Relaxed structures: P-4m2 InGaAs2(112) [zincblende (110)] on Fmmm Cs2P3(100)

3 cells of InGaAs2(112) on 2 of Cs2P3(100), with [20-1] along [010]; the film is strained by +4.4% and −1.9% in the plane and −0.9% along its normal. The learned potential PET-MAD placed the film on the substrate, for up to three pairs of terminations. DFT then relaxed up to 6 Å on each side of the interface, with the rest of the substrate held and the rest of the film rigid, and the same atoms of each slab alone.

The interface (66 As, 40 Cs, 33 Ga, 33 In and 60 P atoms), relaxed in r2SCAN+rVV10:
232
Lattice="5.5315 8.3016 0 -12.4587 8.3016 0 0 0 60.48" pbc="T T F"
Cs -7.96 8.308 7.411
Cs 1.035 8.308 7.411
P -7.036 4.851 7.878
P 1.959 4.851 7.878
P -8.903 11.758 7.879
P 0.092 11.758 7.879
Cs 0.944 1.999 9.736
P -7.893 5.516 9.728
P 1.102 5.516 9.728
Cs -4.41 6.298 9.748
Cs -2.52 10.3 9.736
P -8.049 11.09 9.729
P 0.946 11.09 9.729
Cs -7.874 14.6 9.748
P -7.11 4.786 11.591
P 1.886 4.786 11.591
P -8.831 11.812 11.593
P 0.164 11.812 11.593
Cs -1.73 4.153 12.095
Cs -7.961 8.305 12.143
Cs 1.034 8.305 12.143
Cs -5.193 12.454 12.095
P -11.544 7.741 12.534
P -2.549 7.74 12.534
P -4.38 8.864 12.533
P 4.615 8.864 12.533
P -1.795 1.196 14.392
Cs 1.593 2.39 14.392
Cs -5.056 5.911 14.392
Cs 3.939 5.911 14.392
P -10.663 7.105 14.392
P -1.668 7.105 14.392
P -5.259 9.498 14.392
Cs -1.871 10.692 14.392
P -0.892 0.594 16.243
P -11.567 7.707 16.243
P -2.572 7.707 16.243
P -4.355 8.896 16.243
Cs -1.732 4.151 16.747
Cs -7.961 8.302 16.747
Cs 1.034 8.302 16.747
Cs -5.195 12.452 16.747
P -5.338 3.557 17.25
P -7.121 4.745 17.25
P 1.874 4.745 17.25
P -8.801 11.858 17.25
Cs 1.173 1.76 19.102
P -4.434 2.955 19.102
P -8.025 5.347 19.102
P 0.971 5.347 19.102
Cs -4.637 6.541 19.102
Cs 4.359 6.541 19.102
Cs -2.291 10.062 19.102
P -7.898 11.256 19.102
P -5.338 3.557 20.953
P -7.121 4.745 20.953
P 1.874 4.745 20.953
P -8.801 11.858 20.953
Cs -1.732 4.151 21.457
Cs -7.961 8.302 21.457
Cs 1.034 8.302 21.457
Cs -5.195 12.452 21.457
P -0.892 0.594 21.96
P -11.567 7.707 21.96
P -2.572 7.707 21.96
P -4.355 8.896 21.96
P -1.795 1.196 23.812
Cs 1.593 2.39 23.812
Cs -5.056 5.911 23.812
Cs 3.939 5.911 23.812
P -10.663 7.105 23.812
P -1.668 7.105 23.812
P -5.259 9.498 23.812
Cs -1.871 10.692 23.812
P -0.879 0.618 25.682
P -11.549 7.735 25.684
P -2.589 7.654 25.69
P -4.37 8.862 25.679
Cs -5.269 12.514 25.814
Cs -7.956 8.306 25.924
Cs -1.598 4.132 26.111
Cs 1.126 8.328 26.397
P -8.89 11.717 26.542
P 1.991 4.809 26.669
P -7.085 4.925 26.655
P -0.538 11.413 27.036
P -7.726 11.085 28.19
P -8.219 5.764 28.282
P 1.47 5.487 28.623
Cs -4.313 5.827 28.739
Cs -3.802 10.707 28.72
Cs 1.147 2.085 29.002
P -0.221 10.671 29.013
Cs -5.831 14.563 29.37
P 3.458 5.59 29.61
P -8.168 11.96 30.129
P -7.228 5.376 30.2
Cs -0.722 7.457 30.268
Cs -6.886 8.742 30.385
P -1.223 11.628 30.654
As -10.107 8.454 31.861
As 1.966 8.625 31.946
As -3.857 8.457 31.957
As -3.948 4.111 32.108
As -4.653 12.254 32.094
As 1.496 4.117 32.215
In 3.068 6.218 32.164
In -8.752 6.117 32.267
Ga -9.178 10.758 32.266
Ga -2.788 10.664 32.403
Ga -2.508 2.284 32.828
In -2.823 6.258 32.923
As -7.33 10.507 34.017
In -11.545 8.284 34.066
In -5.584 8.456 34.062
As -7.523 14.436 34.118
Ga -5.362 4.281 34.204
As -6.976 6.214 34.227
In 0.524 8.498 34.163
As -1.171 10.544 34.24
Ga -5.903 12.492 34.171
As -0.669 2.135 34.342
Ga 0.619 4.205 34.422
As -0.826 6.259 34.498
As -3.86 4.31 36.201
Ga 3.574 6.303 36.225
As -4.372 12.585 36.164
As 2.209 4.254 36.274
Ga -8.47 6.3 36.258
Ga -2.505 6.37 36.345
As -10.129 8.2 36.315
As -4.15 8.284 36.309
In -8.711 10.383 36.257
In -2.757 10.492 36.32
In -2.319 2.147 36.371
As 1.908 8.217 36.378
In -5.367 4.22 38.347
In 0.63 4.22 38.347
As -6.979 6.327 38.261
As -0.982 6.327 38.261
Ga -11.59 8.354 38.341
Ga -5.593 8.354 38.341
Ga 0.404 8.354 38.341
In -5.832 12.521 38.347
As -7.444 14.628 38.261
As -0.741 2.009 38.425
As -7.203 10.31 38.425
As -1.206 10.31 38.425
As -10.092 8.37 40.323
As -4.095 8.37 40.323
As 1.901 8.37 40.323
Ga -2.244 2.097 40.402
In -8.479 6.263 40.408
In -2.483 6.263 40.408
In 3.514 6.263 40.408
Ga -8.706 10.398 40.402
Ga -2.709 10.398 40.402
As -3.853 4.053 40.486
As 2.143 4.052 40.486
As -4.319 12.354 40.486
As -0.746 2.112 42.384
As -7.208 10.414 42.384
As -1.211 10.414 42.384
Ga -5.357 4.14 42.464
Ga 0.64 4.14 42.464
As -6.966 6.096 42.547
As -0.97 6.096 42.547
In -11.592 8.307 42.469
In -5.596 8.307 42.469
In 0.401 8.307 42.469
Ga -5.822 12.442 42.464
As -7.432 14.398 42.547
As -3.859 4.156 44.445
As 2.138 4.156 44.445
As -4.324 12.457 44.445
In -2.247 2.049 44.531
Ga -8.47 6.184 44.525
Ga -2.473 6.184 44.525
Ga 3.524 6.184 44.525
In -8.708 10.351 44.531
In -2.712 10.351 44.531
As -10.079 8.14 44.608
As -4.082 8.14 44.608
As 1.914 8.14 44.608
As -6.972 6.199 46.506
As -0.975 6.199 46.506
As -7.437 14.501 46.506
In -5.359 4.093 46.592
In 0.637 4.093 46.592
Ga -11.583 8.227 46.586
Ga -5.586 8.227 46.586
Ga 0.411 8.227 46.586
In -5.825 12.394 46.592
As -0.733 1.882 46.67
As -7.195 10.183 46.67
As -1.199 10.183 46.67
Ga -2.25 1.964 48.627
In -8.487 6.172 48.63
In -2.49 6.171 48.63
In 3.507 6.171 48.63
As -10.135 8.254 48.599
As -4.139 8.254 48.599
As 1.858 8.253 48.599
Ga -8.712 10.265 48.627
Ga -2.715 10.265 48.627
As -3.847 3.94 48.731
As 2.15 3.94 48.731
As -4.312 12.242 48.731
As -0.729 1.993 50.61
As -7.191 10.295 50.61
As -1.194 10.295 50.61
Ga -5.336 4.01 50.751
Ga 0.661 4.01 50.751
As -6.941 5.969 50.77
As -0.944 5.969 50.77
In -11.568 8.182 50.84
In -5.572 8.182 50.84
In 0.425 8.182 50.84
Ga -5.801 12.312 50.751
As -7.406 14.27 50.77
In -2.662 1.989 52.335
Ga -8.87 6.054 52.261
Ga -2.873 6.054 52.261
Ga 3.124 6.054 52.261
In -9.124 10.29 52.335
In -3.127 10.29 52.335
As -4.13 4.083 52.914
As 1.867 4.083 52.914
As -4.595 12.384 52.914
As -10.114 7.992 53.063
As -4.117 7.992 53.063
As 1.88 7.992 53.063

The slab of Fmmm Cs2P3(100) alone (40 Cs and 60 P atoms), relaxed in r2SCAN+rVV10:
100
Lattice="5.5315 8.3016 0 -12.4587 8.3016 0 0 0 38.4" pbc="T T F"
Cs -7.96 8.308 7.508
Cs 1.035 8.308 7.508
P -7.036 4.851 7.976
P 1.959 4.851 7.976
P -8.903 11.758 7.977
P 0.092 11.758 7.977
Cs 0.944 1.999 9.834
P -7.893 5.516 9.825
P 1.102 5.516 9.825
Cs -4.41 6.298 9.845
Cs -2.52 10.3 9.834
P -8.049 11.09 9.826
P 0.946 11.09 9.826
Cs -7.874 14.6 9.845
P -7.11 4.786 11.688
P 1.886 4.786 11.688
P -8.831 11.812 11.691
P 0.164 11.812 11.691
Cs -1.73 4.153 12.193
Cs -7.961 8.305 12.241
Cs 1.034 8.305 12.241
Cs -5.193 12.454 12.193
P -11.544 7.741 12.632
P -2.549 7.74 12.632
P -4.38 8.864 12.631
P 4.615 8.864 12.631
P -1.795 1.196 14.489
Cs 1.593 2.39 14.489
Cs -5.056 5.911 14.489
Cs 3.939 5.911 14.489
P -10.663 7.105 14.489
P -1.668 7.105 14.489
P -5.259 9.498 14.489
Cs -1.871 10.692 14.489
P -0.892 0.594 16.341
P -11.567 7.707 16.341
P -2.572 7.707 16.341
P -4.355 8.896 16.341
Cs -1.732 4.151 16.844
Cs -7.961 8.302 16.844
Cs 1.034 8.302 16.844
Cs -5.195 12.452 16.844
P -5.338 3.557 17.348
P -7.121 4.745 17.348
P 1.874 4.745 17.348
P -8.801 11.858 17.348
Cs 1.173 1.76 19.199
P -4.434 2.955 19.199
P -8.025 5.347 19.199
P 0.971 5.347 19.199
Cs -4.637 6.541 19.199
Cs 4.359 6.541 19.199
Cs -2.291 10.062 19.199
P -7.898 11.256 19.199
P -5.338 3.557 21.051
P -7.121 4.745 21.051
P 1.874 4.745 21.051
P -8.801 11.858 21.051
Cs -1.732 4.151 21.554
Cs -7.961 8.302 21.554
Cs 1.034 8.302 21.554
Cs -5.195 12.452 21.554
P -0.892 0.594 22.058
P -11.567 7.707 22.058
P -2.572 7.707 22.058
P -4.355 8.896 22.058
P -1.795 1.196 23.909
Cs 1.593 2.39 23.909
Cs -5.056 5.911 23.909
Cs 3.939 5.911 23.909
P -10.663 7.105 23.909
P -1.668 7.105 23.909
P -5.259 9.498 23.909
Cs -1.871 10.692 23.909
P -0.894 0.596 25.77
P -11.565 7.706 25.77
P -2.57 7.706 25.77
P -4.358 8.897 25.769
Cs -7.962 8.298 26.188
Cs 1.035 8.3 26.188
Cs -1.731 4.151 26.264
Cs -5.197 12.451 26.263
P -7.099 4.798 26.704
P 1.898 4.804 26.705
P -8.829 11.793 26.705
P 0.171 11.796 26.705
Cs 0.992 2.025 28.544
Cs -4.456 6.272 28.538
Cs -2.47 10.324 28.542
Cs -7.92 14.573 28.54
P -7.866 5.552 28.579
P 1.127 5.551 28.581
P -8.056 11.048 28.581
P 0.937 11.044 28.581
P -7.098 4.784 30.446
P 1.9 4.788 30.448
P -8.827 11.814 30.448
P 0.17 11.817 30.446
Cs -7.956 8.302 30.89
Cs 1.035 8.3 30.891

The strained slab of P-4m2 InGaAs2(112) [zincblende (110)] alone (66 As, 33 Ga and 33 In atoms), relaxed in r2SCAN+rVV10:
132
Lattice="5.5315 8.3016 0 -12.4587 8.3016 0 0 0 34.56" pbc="T T F"
As -10.15 8.494 6.681
As -4.154 8.494 6.682
As 1.843 8.495 6.681
As -4.131 4.088 6.849
As 1.866 4.088 6.849
As -4.596 12.389 6.849
In -8.903 6.313 7.416
In -2.907 6.313 7.416
In 3.089 6.314 7.416
Ga -2.68 2.228 7.509
Ga -9.142 10.53 7.51
Ga -3.146 10.53 7.51
In -11.579 8.418 8.916
In -5.582 8.418 8.917
In 0.415 8.418 8.916
As -0.745 2.228 8.989
Ga -5.358 4.26 8.998
Ga 0.638 4.26 8.998
As -7.207 10.529 8.989
As -1.21 10.53 8.989
Ga -5.824 12.562 8.998
As -6.957 6.205 9.137
As -0.96 6.205 9.137
As -7.422 14.506 9.137
As -3.882 4.289 11.018
As 2.115 4.289 11.018
As -4.347 12.59 11.018
In -2.28 2.167 11.134
Ga -8.491 6.327 11.12
Ga -2.494 6.328 11.12
Ga 3.503 6.327 11.12
As -10.129 8.26 11.15
As -4.133 8.26 11.15
As 1.864 8.26 11.149
In -8.742 10.469 11.134
In -2.746 10.469 11.134
As -6.986 6.339 13.084
As -0.99 6.339 13.084
As -7.452 14.64 13.084
As -0.748 2.021 13.247
In -5.374 4.232 13.169
In 0.623 4.232 13.169
Ga -11.597 8.367 13.164
Ga -5.6 8.367 13.164
Ga 0.396 8.367 13.164
As -7.21 10.323 13.247
As -1.213 10.323 13.247
In -5.839 12.534 13.169
As -10.099 8.382 15.145
As -4.102 8.382 15.145
As 1.894 8.382 15.145
Ga -2.251 2.109 15.225
In -8.487 6.276 15.231
In -2.49 6.276 15.231
In 3.507 6.276 15.231
Ga -8.713 10.41 15.225
Ga -2.717 10.41 15.225
As -3.861 4.065 15.308
As 2.136 4.065 15.308
As -4.326 12.366 15.308
As -0.753 2.124 17.206
As -7.215 10.426 17.206
As -1.219 10.426 17.206
Ga -5.364 4.152 17.286
Ga 0.632 4.152 17.286
In -11.6 8.319 17.292
In -5.603 8.319 17.292
In 0.394 8.319 17.292
Ga -5.83 12.454 17.286
As -6.974 6.108 17.369
As -0.977 6.108 17.369
As -7.439 14.41 17.369
As -3.866 4.168 19.268
As 2.13 4.168 19.268
Ga -8.477 6.196 19.347
Ga -2.48 6.196 19.347
Ga 3.516 6.196 19.347
As -4.332 12.47 19.268
In -2.254 2.061 19.353
As -10.086 8.152 19.431
As -4.09 8.152 19.431
As 1.907 8.152 19.431
In -8.716 10.363 19.353
In -2.719 10.363 19.353
As -6.979 6.212 21.329
As -0.983 6.212 21.329
As -7.444 14.513 21.329
In -5.367 4.105 21.414
In 0.63 4.105 21.414
Ga -11.59 8.239 21.409
Ga -5.593 8.239 21.409
Ga 0.404 8.239 21.409
In -5.832 12.406 21.414
As -0.741 1.894 21.492
As -7.203 10.195 21.492
As -1.206 10.195 21.492
Ga -2.257 1.976 23.449
As -10.142 8.266 23.422
As -4.146 8.266 23.422
As 1.851 8.266 23.422
Ga -8.719 10.277 23.449
Ga -2.723 10.277 23.449
In -8.494 6.184 23.453
In -2.497 6.184 23.453
In 3.5 6.184 23.453
As -3.854 3.952 23.553
As 2.143 3.952 23.553
As -4.319 12.254 23.553
As -0.736 2.005 25.432
As -7.198 10.307 25.432
As -1.202 10.307 25.432
Ga -5.343 4.022 25.574
Ga 0.654 4.022 25.574
As -6.948 5.981 25.592
As -0.951 5.981 25.592
Ga -5.808 12.324 25.574
As -7.413 14.282 25.592
In -11.576 8.194 25.662
In -5.579 8.194 25.662
In 0.418 8.194 25.662
Ga -8.877 6.066 27.083
Ga -2.88 6.066 27.083
Ga 3.116 6.066 27.083
In -2.669 2.001 27.158
In -9.131 10.302 27.158
In -3.134 10.302 27.158
As -4.137 4.095 27.736
As 1.859 4.095 27.736
As -4.603 12.396 27.736
As -10.121 8.004 27.885
As -4.124 8.004 27.885
As 1.873 8.004 27.885
